Relaxed point defects in PdS (P42/m)

Each is one defect in a periodic cell, named by the atoms that it adds and removes. Nearby atoms may have rearranged, and its site needn't be the most stable one. Unless it was free, the lattice is the bulk crystal's, which may come from another functional.

One interstitial K atom (KPd32S32, charge +1), loosely relaxed in r2SCAN:
65
Lattice="6.4741 6.4741 -6.6358 6.4741 -6.4741 -6.6358 -6.4741 6.4741 -6.6358" pbc="T T T"
Pd 6.306 6.483 -17.975
Pd 8.174 3.48 -16.589
Pd 3.241 6.508 -16.563
S 4.517 7.803 -15.072
S 2.033 5.276 -15.023
S 7.74 2.039 -14.801
S 5.297 4.571 -14.815
Pd 1.684 0.365 -13.269
Pd 9.487 1.713 -13.269
K 3.379 2.638 -13.272
Pd 6.506 3.307 -13.27
Pd 3.564 5.286 -13.268
Pd 3.082 8.23 -13.268
Pd 0.061 9.774 -13.269
S 1.296 8.511 -11.76
S 7.737 2.04 -11.738
S -1.248 4.555 -11.746
S 5.294 4.57 -11.724
S -1.237 10.958 -11.74
S 0.994 1.962 -11.648
Pd 0.051 6.517 -11.628
S 2.12 -1.185 -11.478
Pd 6.619 -0.026 -11.464
S 2.03 5.276 -11.516
S 4.517 7.801 -11.464
S 8.577 -1.282 -11.449
S 10.864 1.308 -11.434
S 4.693 1.162 -11.312
Pd -1.676 3.095 -9.951
Pd 1.788 3.426 -9.989
Pd -3.15 6.475 -10.013
Pd 3.24 6.508 -9.975
Pd -1.572 9.491 -9.993
Pd 8.259 -3.048 -9.914
Pd 3.325 0.002 -9.889
Pd 4.893 3.016 -9.909
Pd 8.17 3.479 -9.948
Pd 6.305 6.483 -8.563
S -1.779 7.635 -8.591
S 2.105 5.192 -8.453
S 4.39 7.783 -8.467
S 2.006 -1.22 -8.427
S 4.544 1.277 -8.391
S -4.354 5.29 -8.423
Pd 0.147 6.447 -8.44
S 7.468 -4.512 -8.253
Pd 6.528 0.041 -8.27
Pd 0.055 0.062 -8.341
S 5.228 -1.921 -8.155
S 1.327 2.026 -8.164
S -1.109 4.49 -8.18
S 5.239 4.482 -8.163
S 7.773 2.035 -8.142
Pd 6.365 -3.212 -6.632
Pd 3.447 -1.611 -6.633
Pd 3.097 1.703 -6.633
Pd 0.106 3.26 -6.633
Pd -2.844 4.791 -6.634
Pd 3.507 4.779 -6.634
S 1.324 2.025 -5.102
S -1.111 4.491 -5.088
Pd 0.056 0.06 -4.923
S 4.542 1.278 -4.874
S 2.005 -1.222 -4.839
Pd -1.67 3.093 -3.316

One interstitial K atom (KPd32S32, charge -1), loosely relaxed in r2SCAN:
65
Lattice="6.4741 6.4741 -6.6358 6.4741 -6.4741 -6.6358 -6.4741 6.4741 -6.6358" pbc="T T T"
Pd 3.246 6.438 -16.562
Pd 8.115 3.399 -16.503
S 1.985 5.217 -15.023
S 4.464 7.69 -15.028
Pd 3.193 3.072 -14.87
Pd 6.436 6.434 -14.918
S 7.74 1.958 -14.703
S 5.236 4.398 -14.739
K 2.851 0.765 -13.192
Pd 9.518 1.641 -13.201
Pd 6.452 3.172 -13.191
Pd 3.026 8.077 -13.223
Pd 0.058 9.727 -13.247
Pd 3.462 5.027 -13.113
S -1.165 11.006 -11.767
S 7.734 1.95 -11.695
S 5.223 4.439 -11.651
S -1.294 4.471 -11.691
S 1.25 8.427 -11.708
Pd -0.021 6.447 -11.607
S 8.51 -1.249 -11.504
Pd -0.028 0.04 -11.452
Pd 6.533 -0.031 -11.491
S 1.088 2.076 -11.545
Pd 6.438 6.425 -11.54
S 1.997 -1.324 -11.362
S 10.943 1.245 -11.4
S 1.935 5.235 -11.362
S 4.451 7.683 -11.396
S 4.662 1.236 -11.208
Pd 7.818 -2.933 -10.088
Pd -1.362 9.465 -10.109
Pd -1.679 3.015 -9.889
Pd 8.116 3.4 -9.936
Pd 3.202 6.458 -9.858
Pd 3.278 -0.036 -9.846
Pd 4.92 3.019 -9.805
Pd 1.54 3.479 -9.831
S -1.827 7.702 -8.696
S -4.463 5.158 -8.45
S 1.957 -1.282 -8.378
S 4.474 7.695 -8.368
S 7.483 -4.358 -8.303
S 4.493 1.24 -8.335
S 2.021 5.195 -8.316
Pd 6.458 -0.027 -8.201
Pd 0.056 6.438 -8.218
S 5.174 -2.002 -8.095
S 1.205 1.939 -8.133
S 7.733 1.943 -8.117
S -1.247 4.449 -8.109
S 5.28 4.511 -8.095
Pd 6.4 -3.245 -6.562
Pd 3.392 -1.706 -6.585
Pd 2.992 1.623 -6.624
Pd -0.024 3.17 -6.613
Pd -3.034 4.513 -6.574
Pd 3.505 4.81 -6.593
S 1.197 1.923 -5.117
S -1.237 4.416 -5.054
S 4.478 1.224 -4.916
S 1.937 -1.297 -4.812
Pd 3.262 -0.052 -3.376
Pd -1.676 2.992 -3.264
Pd 0.015 -0.009 -1.698

One interstitial K atom (KPd32S32, atomic moments summing to 0.9 μB), loosely relaxed in r2SCAN:
65
Lattice="6.4741 6.4741 -6.6358 6.4741 -6.4741 -6.6358 -6.4741 6.4741 -6.6358" pbc="T T T"
Pd 3.244 6.437 -16.553
Pd 8.119 3.391 -16.5
S 1.987 5.228 -15.005
S 4.465 7.694 -15.025
Pd 3.187 3.052 -14.915
Pd 6.439 6.438 -14.923
S 7.739 1.952 -14.694
S 5.239 4.405 -14.729
K 2.865 0.79 -13.179
Pd 9.522 1.637 -13.197
Pd 6.454 3.169 -13.188
Pd 3.026 8.082 -13.22
Pd 0.061 9.729 -13.248
Pd 3.458 4.987 -13.104
S -1.167 11.005 -11.771
S 7.737 1.948 -11.691
S 5.227 4.435 -11.651
S -1.298 4.471 -11.7
S 1.253 8.428 -11.712
Pd -0.015 6.446 -11.649
Pd 6.439 6.423 -11.551
S 8.514 -1.255 -11.498
Pd -0.029 0.036 -11.463
Pd 6.538 -0.039 -11.496
S 1.073 2.078 -11.546
S 2.002 -1.323 -11.358
S 10.939 1.239 -11.394
S 1.94 5.235 -11.359
S 4.454 7.679 -11.4
S 4.674 1.23 -11.186
Pd 7.794 -2.93 -10.08
Pd -1.344 9.46 -10.116
Pd -1.681 3.015 -9.893
Pd 8.124 3.398 -9.932
Pd 3.205 6.459 -9.859
Pd 3.277 -0.039 -9.839
Pd 4.907 3.028 -9.799
Pd 1.55 3.471 -9.832
S -1.825 7.705 -8.709
S 1.953 -1.285 -8.376
S -4.453 5.164 -8.448
S 4.473 7.695 -8.369
S 7.485 -4.36 -8.304
S 4.488 1.244 -8.33
S 2.019 5.196 -8.319
Pd 6.454 -0.025 -8.195
Pd 0.044 6.437 -8.208
S 5.167 -1.999 -8.097
S 1.204 1.945 -8.125
S 7.737 1.945 -8.114
S -1.249 4.444 -8.105
S 5.277 4.517 -8.091
Pd 6.4 -3.241 -6.573
Pd 3.391 -1.706 -6.588
Pd 2.997 1.641 -6.621
Pd -0.028 3.172 -6.609
Pd -3.037 4.537 -6.582
Pd 3.501 4.807 -6.593
S 1.192 1.926 -5.115
S -1.242 4.417 -5.056
S 4.485 1.221 -4.923
S 1.94 -1.3 -4.811
Pd 3.267 -0.052 -3.381
Pd -1.699 2.994 -3.264
Pd 0.018 -0.007 -1.695
